Relaxed structures from a DFT study of H2 adsorbed on Rh(111) precovered with 13.9 H per nm²

They can include metastable forms and reference structures, such as a clean host or a free molecule. Learned potentials proposed many of the starting structures, and made any amorphous part.

A slab (H16Rh64), relaxed in rev-vdW-DF2 with the first 32 atoms held:
80
Lattice="10.7803 0 0 -5.3901 9.336 0 0 0 22.5" pbc="T T F"
Rh 0 1.556 6
Rh 2.695 1.556 6
Rh 5.39 1.556 6
Rh 8.085 1.556 6
Rh -1.347 3.89 6
Rh 1.347 3.89 6
Rh 4.043 3.89 6
Rh 6.738 3.89 6
Rh -2.695 6.224 6
Rh 0 6.224 6
Rh 2.695 6.224 6
Rh 5.39 6.224 6
Rh -4.043 8.558 6
Rh -1.348 8.558 6
Rh 1.348 8.558 6
Rh 4.043 8.558 6
Rh 1.347 0.778 8.2
Rh 4.043 0.778 8.2
Rh 6.738 0.778 8.2
Rh 9.433 0.778 8.2
Rh 0 3.112 8.2
Rh 2.695 3.112 8.2
Rh 5.39 3.112 8.2
Rh 8.085 3.112 8.2
Rh -1.347 5.446 8.2
Rh 1.347 5.446 8.2
Rh 4.043 5.446 8.2
Rh 6.738 5.446 8.2
Rh -2.695 7.78 8.2
Rh 0 7.78 8.2
Rh 2.695 7.78 8.2
Rh 5.39 7.78 8.2
Rh 2.694 0.002 10.367
Rh 5.39 0.002 10.368
Rh 8.083 0.001 10.366
Rh -1.347 2.334 10.363
Rh 1.343 2.334 10.37
Rh 4.038 2.337 10.37
Rh 6.736 2.334 10.368
Rh -2.697 4.671 10.37
Rh -0.002 4.669 10.372
Rh 2.694 4.672 10.371
Rh 5.389 4.668 10.367
Rh -1.351 7.002 10.37
Rh 1.347 7.002 10.363
Rh 4.043 7.01 10.385
Rh 6.733 7.005 10.37
Rh 5.381 9.33 10.388
Rh -0.026 1.564 12.567
Rh 2.679 1.565 12.602
Rh 5.375 1.565 12.6
Rh 8.085 1.558 12.564
Rh -1.359 3.886 12.6
Rh 1.335 3.898 12.609
Rh 4.028 3.9 12.602
Rh 6.728 3.894 12.596
Rh -2.706 6.23 12.598
Rh -0.003 6.236 12.6
Rh 2.676 6.243 12.569
Rh 5.376 6.228 12.59
Rh -4.052 8.57 12.59
Rh -1.355 8.565 12.596
Rh 1.345 8.558 12.566
Rh 3.994 8.588 12.7
H 6.732 0.782 13.547
H 1.323 0.777 13.566
H 4.037 0.781 13.576
H -0.014 3.115 13.575
H 2.689 3.115 13.583
H 5.386 3.115 13.576
H 8.088 3.104 13.569
H -1.352 5.449 13.569
H 6.738 5.441 13.572
H 1.338 5.457 13.575
H 4.031 5.468 13.567
H -2.69 7.782 13.572
H 0.007 7.782 13.57
H 5.438 7.756 13.551
H 3.35 8.357 14.224
H 3.858 9.177 14.253

A slab (H16Rh64), relaxed in rev-vdW-DF2 with the first 32 atoms held:
80
Lattice="10.7803 0 0 -5.3901 9.336 0 0 0 22.5" pbc="T T F"
Rh 0 1.556 6
Rh 2.695 1.556 6
Rh 5.39 1.556 6
Rh 8.085 1.556 6
Rh -1.347 3.89 6
Rh 1.347 3.89 6
Rh 4.043 3.89 6
Rh 6.738 3.89 6
Rh -2.695 6.224 6
Rh 0 6.224 6
Rh 2.695 6.224 6
Rh 5.39 6.224 6
Rh -4.043 8.558 6
Rh -1.348 8.558 6
Rh 1.348 8.558 6
Rh 4.043 8.558 6
Rh 1.347 0.778 8.2
Rh 4.043 0.778 8.2
Rh 6.738 0.778 8.2
Rh 9.433 0.778 8.2
Rh 0 3.112 8.2
Rh 2.695 3.112 8.2
Rh 5.39 3.112 8.2
Rh 8.085 3.112 8.2
Rh -1.347 5.446 8.2
Rh 1.347 5.446 8.2
Rh 4.043 5.446 8.2
Rh 6.738 5.446 8.2
Rh -2.695 7.78 8.2
Rh 0 7.78 8.2
Rh 2.695 7.78 8.2
Rh 5.39 7.78 8.2
Rh 2.694 -0.001 10.372
Rh -1.348 2.335 10.362
Rh 1.349 2.333 10.365
Rh 4.04 2.336 10.372
Rh 6.735 2.337 10.363
Rh -2.698 4.672 10.372
Rh -0.001 4.671 10.364
Rh 2.697 4.671 10.372
Rh 5.388 4.67 10.374
Rh -4.043 7.002 10.374
Rh -1.35 7.002 10.372
Rh 1.347 7 10.37
Rh 4.043 7.001 10.373
Rh -0.003 9.335 10.364
Rh 2.695 9.333 10.363
Rh 5.39 9.332 10.371
Rh 5.407 1.547 12.567
Rh -0.015 1.593 12.574
Rh 2.673 1.57 12.601
Rh 8.062 1.554 12.567
Rh -1.331 3.878 12.574
Rh 1.31 3.882 12.571
Rh 4.031 3.894 12.607
Rh 6.732 3.881 12.602
Rh -2.704 6.227 12.603
Rh -0.009 6.217 12.602
Rh 2.681 6.232 12.608
Rh 5.378 6.23 12.6
Rh -4.057 8.568 12.601
Rh -1.346 8.57 12.596
Rh 1.336 8.595 12.569
Rh 4.018 8.575 12.603
H 1.334 0.799 13.57
H 4.053 0.783 13.558
H 9.414 0.799 13.56
H 2.673 3.112 13.571
H 5.398 3.098 13.568
H 8.088 3.098 13.559
H -1.346 5.435 13.57
H 1.329 5.434 13.573
H 4.039 5.449 13.581
H 6.734 5.443 13.572
H -2.696 7.787 13.57
H 0 7.797 13.562
H 2.676 7.804 13.572
H 5.38 7.785 13.572
H 6.61 0.752 15.672
H 6.584 0.75 16.424

A slab (H16Rh64), relaxed in rev-vdW-DF2 with the first 32 atoms held:
80
Lattice="10.7803 0 0 -5.3901 9.336 0 0 0 22.5" pbc="T T F"
Rh 0 1.556 6
Rh 2.695 1.556 6
Rh 5.39 1.556 6
Rh 8.085 1.556 6
Rh -1.347 3.89 6
Rh 1.347 3.89 6
Rh 4.043 3.89 6
Rh 6.738 3.89 6
Rh -2.695 6.224 6
Rh 0 6.224 6
Rh 2.695 6.224 6
Rh 5.39 6.224 6
Rh -4.043 8.558 6
Rh -1.348 8.558 6
Rh 1.348 8.558 6
Rh 4.043 8.558 6
Rh 1.347 0.778 8.2
Rh 4.043 0.778 8.2
Rh 6.738 0.778 8.2
Rh 9.433 0.778 8.2
Rh 0 3.112 8.2
Rh 2.695 3.112 8.2
Rh 5.39 3.112 8.2
Rh 8.085 3.112 8.2
Rh -1.347 5.446 8.2
Rh 1.347 5.446 8.2
Rh 4.043 5.446 8.2
Rh 6.738 5.446 8.2
Rh -2.695 7.78 8.2
Rh 0 7.78 8.2
Rh 2.695 7.78 8.2
Rh 5.39 7.78 8.2
Rh 2.693 0 10.373
Rh -1.344 2.336 10.363
Rh 1.348 2.334 10.374
Rh 4.037 2.337 10.372
Rh 6.734 2.336 10.354
Rh -2.695 4.673 10.363
Rh 0.003 4.671 10.37
Rh 2.694 4.669 10.376
Rh 5.385 4.672 10.372
Rh -4.044 7.003 10.373
Rh -1.348 7.002 10.372
Rh 1.346 6.998 10.371
Rh 4.043 7.001 10.374
Rh -5.389 9.335 10.372
Rh -0.004 9.333 10.363
Rh 2.695 9.332 10.363
Rh 8.047 1.578 12.542
Rh -0.03 1.571 12.602
Rh 2.688 1.562 12.601
Rh 5.422 1.551 12.567
Rh -1.383 3.881 12.572
Rh 1.334 3.897 12.605
Rh 4.041 3.891 12.606
Rh 6.758 3.865 12.567
Rh -2.706 6.216 12.598
Rh -0.01 6.23 12.607
Rh 2.683 6.233 12.605
Rh 5.381 6.227 12.601
Rh -4.055 8.565 12.596
Rh -1.346 8.571 12.598
Rh 1.337 8.594 12.572
Rh 4.014 8.577 12.603
H 1.339 0.783 13.569
H 4.062 0.784 13.56
H 9.399 0.797 13.563
H -0.025 3.115 13.573
H 2.695 3.112 13.578
H 5.42 3.095 13.557
H -1.37 5.437 13.572
H 1.343 5.449 13.584
H 4.042 5.446 13.579
H 6.742 5.426 13.56
H -2.7 7.783 13.563
H -0.004 7.804 13.571
H 2.68 7.801 13.573
H 5.381 7.785 13.569
H 7.724 2.384 15.637
H 7.749 2.231 16.374

A slab (H16Rh64), relaxed in rev-vdW-DF2 with the first 32 atoms held:
80
Lattice="10.7803 0 0 -5.3901 9.336 0 0 0 22.5" pbc="T T F"
Rh 0 1.556 6
Rh 2.695 1.556 6
Rh 5.39 1.556 6
Rh 8.085 1.556 6
Rh -1.347 3.89 6
Rh 1.347 3.89 6
Rh 4.043 3.89 6
Rh 6.738 3.89 6
Rh -2.695 6.224 6
Rh 0 6.224 6
Rh 2.695 6.224 6
Rh 5.39 6.224 6
Rh -4.043 8.558 6
Rh -1.348 8.558 6
Rh 1.348 8.558 6
Rh 4.043 8.558 6
Rh 1.347 0.778 8.2
Rh 4.043 0.778 8.2
Rh 6.738 0.778 8.2
Rh 9.433 0.778 8.2
Rh 0 3.112 8.2
Rh 2.695 3.112 8.2
Rh 5.39 3.112 8.2
Rh 8.085 3.112 8.2
Rh -1.347 5.446 8.2
Rh 1.347 5.446 8.2
Rh 4.043 5.446 8.2
Rh 6.738 5.446 8.2
Rh -2.695 7.78 8.2
Rh 0 7.78 8.2
Rh 2.695 7.78 8.2
Rh 5.39 7.78 8.2
Rh 2.693 0.001 10.373
Rh -1.344 2.336 10.363
Rh 1.348 2.334 10.374
Rh 4.037 2.337 10.372
Rh 6.734 2.336 10.354
Rh -2.695 4.673 10.363
Rh 0.003 4.671 10.37
Rh 2.694 4.669 10.376
Rh 5.385 4.672 10.372
Rh -4.044 7.004 10.373
Rh -1.348 7.002 10.372
Rh 1.346 6.998 10.371
Rh 4.043 7.002 10.374
Rh -5.388 9.335 10.372
Rh -0.004 9.333 10.363
Rh 2.695 9.332 10.363
Rh 8.047 1.578 12.543
Rh -0.03 1.571 12.602
Rh 2.688 1.562 12.601
Rh 5.422 1.551 12.567
Rh -1.383 3.881 12.571
Rh 1.334 3.897 12.605
Rh 4.041 3.891 12.606
Rh 6.758 3.865 12.567
Rh -2.705 6.216 12.598
Rh -0.01 6.23 12.607
Rh 2.683 6.233 12.605
Rh 5.381 6.227 12.601
Rh -4.055 8.565 12.596
Rh -1.346 8.571 12.598
Rh 1.337 8.594 12.572
Rh 4.014 8.577 12.603
H 1.339 0.783 13.569
H 4.062 0.784 13.56
H 9.399 0.797 13.564
H -0.025 3.114 13.572
H 2.695 3.112 13.579
H 5.421 3.094 13.557
H -1.37 5.437 13.571
H 1.343 5.449 13.584
H 4.043 5.446 13.579
H 6.742 5.426 13.56
H -2.7 7.783 13.563
H -0.004 7.804 13.571
H 2.68 7.801 13.573
H 5.382 7.785 13.569
H 7.808 2.482 15.62
H 7.888 2.387 16.362

A slab (H16Rh64), relaxed in rev-vdW-DF2 with the first 32 atoms held:
80
Lattice="10.7803 0 0 -5.3901 9.336 0 0 0 22.5" pbc="T T F"
Rh 0 1.556 6
Rh 2.695 1.556 6
Rh 5.39 1.556 6
Rh 8.085 1.556 6
Rh -1.347 3.89 6
Rh 1.347 3.89 6
Rh 4.043 3.89 6
Rh 6.738 3.89 6
Rh -2.695 6.224 6
Rh 0 6.224 6
Rh 2.695 6.224 6
Rh 5.39 6.224 6
Rh -4.043 8.558 6
Rh -1.348 8.558 6
Rh 1.348 8.558 6
Rh 4.043 8.558 6
Rh 1.347 0.778 8.2
Rh 4.043 0.778 8.2
Rh 6.738 0.778 8.2
Rh 9.433 0.778 8.2
Rh 0 3.112 8.2
Rh 2.695 3.112 8.2
Rh 5.39 3.112 8.2
Rh 8.085 3.112 8.2
Rh -1.347 5.446 8.2
Rh 1.347 5.446 8.2
Rh 4.043 5.446 8.2
Rh 6.738 5.446 8.2
Rh -2.695 7.78 8.2
Rh 0 7.78 8.2
Rh 2.695 7.78 8.2
Rh 5.39 7.78 8.2
Rh 0 0.005 10.364
Rh 2.698 0.003 10.371
Rh 5.389 0.001 10.376
Rh 8.08 0.004 10.372
Rh -1.349 2.336 10.373
Rh 1.347 2.334 10.372
Rh 4.041 2.33 10.37
Rh 6.738 2.334 10.374
Rh -2.693 4.667 10.372
Rh -0.002 4.668 10.373
Rh 2.691 4.665 10.363
Rh 5.39 4.664 10.363
Rh -4.039 7.004 10.363
Rh -1.347 7.002 10.374
Rh 1.342 7.005 10.372
Rh 4.039 7.004 10.354
Rh 5.352 6.246 12.542
Rh -0.011 1.548 12.598
Rh 2.685 1.562 12.608
Rh 5.377 1.564 12.604
Rh 8.076 1.559 12.6
Rh -1.36 3.897 12.596
Rh 1.349 3.903 12.598
Rh 4.032 3.925 12.572
Rh 6.709 3.909 12.602
Rh -2.726 6.239 12.603
Rh -0.008 6.23 12.601
Rh 2.727 6.219 12.568
Rh -4.078 8.549 12.572
Rh 4.063 8.533 12.568
Rh -1.361 8.565 12.605
Rh 1.346 8.558 12.605
H 1.325 0.769 13.571
H 4.038 0.781 13.584
H 6.737 0.776 13.576
H 9.437 0.759 13.56
H -0.005 3.115 13.563
H 2.691 3.136 13.572
H 5.374 3.132 13.571
H 8.077 3.117 13.567
H -1.356 5.451 13.569
H 1.367 5.452 13.56
H 6.702 5.466 13.564
H -2.72 7.783 13.572
H 0 7.781 13.579
H 2.727 7.762 13.559
H 6.771 2.186 16.015
H 6.748 2.177 16.766

A slab (H16Rh64), relaxed in rev-vdW-DF2 with the first 32 atoms held:
80
Lattice="10.7803 0 0 -5.3901 9.336 0 0 0 22.5" pbc="T T F"
Rh 0 1.556 6
Rh 2.695 1.556 6
Rh 5.39 1.556 6
Rh 8.085 1.556 6
Rh -1.347 3.89 6
Rh 1.347 3.89 6
Rh 4.043 3.89 6
Rh 6.738 3.89 6
Rh -2.695 6.224 6
Rh 0 6.224 6
Rh 2.695 6.224 6
Rh 5.39 6.224 6
Rh -4.043 8.558 6
Rh -1.348 8.558 6
Rh 1.348 8.558 6
Rh 4.043 8.558 6
Rh 1.347 0.778 8.2
Rh 4.043 0.778 8.2
Rh 6.738 0.778 8.2
Rh 9.433 0.778 8.2
Rh 0 3.112 8.2
Rh 2.695 3.112 8.2
Rh 5.39 3.112 8.2
Rh 8.085 3.112 8.2
Rh -1.347 5.446 8.2
Rh 1.347 5.446 8.2
Rh 4.043 5.446 8.2
Rh 6.738 5.446 8.2
Rh -2.695 7.78 8.2
Rh 0 7.78 8.2
Rh 2.695 7.78 8.2
Rh 5.39 7.78 8.2
Rh 0.001 0 10.373
Rh 2.692 0.001 10.374
Rh 5.386 0 10.364
Rh 8.088 0.001 10.363
Rh -1.346 2.335 10.371
Rh 1.346 2.33 10.372
Rh 4.04 2.335 10.372
Rh 6.737 2.337 10.364
Rh -2.696 4.67 10.372
Rh -0.003 4.667 10.364
Rh 2.696 4.668 10.365
Rh 5.39 4.669 10.372
Rh -4.043 7.002 10.374
Rh -1.353 7.003 10.372
Rh 1.346 7.002 10.362
Rh 4.046 7.004 10.371
Rh 5.406 1.545 12.568
Rh 8.047 1.547 12.57
Rh -0.014 1.565 12.608
Rh 2.685 1.565 12.607
Rh -1.346 3.901 12.602
Rh 1.336 3.926 12.57
Rh 4.019 3.902 12.601
Rh 6.727 3.882 12.596
Rh -2.703 6.23 12.603
Rh 0.018 6.216 12.573
Rh 2.655 6.218 12.573
Rh 5.374 6.231 12.601
Rh -4.054 8.565 12.6
Rh -1.343 8.567 12.602
Rh 1.337 8.579 12.568
Rh 4.016 8.57 12.603
H 1.343 0.78 13.581
H 4.059 0.779 13.568
H 9.402 0.782 13.572
H 0.001 3.134 13.572
H 2.684 3.131 13.57
H 5.391 3.1 13.558
H 8.07 3.103 13.562
H -1.338 5.45 13.569
H 4.018 5.447 13.57
H 6.731 5.444 13.57
H -2.694 7.785 13.573
H 0.013 7.785 13.559
H 2.667 7.786 13.561
H 5.38 7.785 13.572
H 1.026 5.383 15.668
H 0.982 5.354 16.419
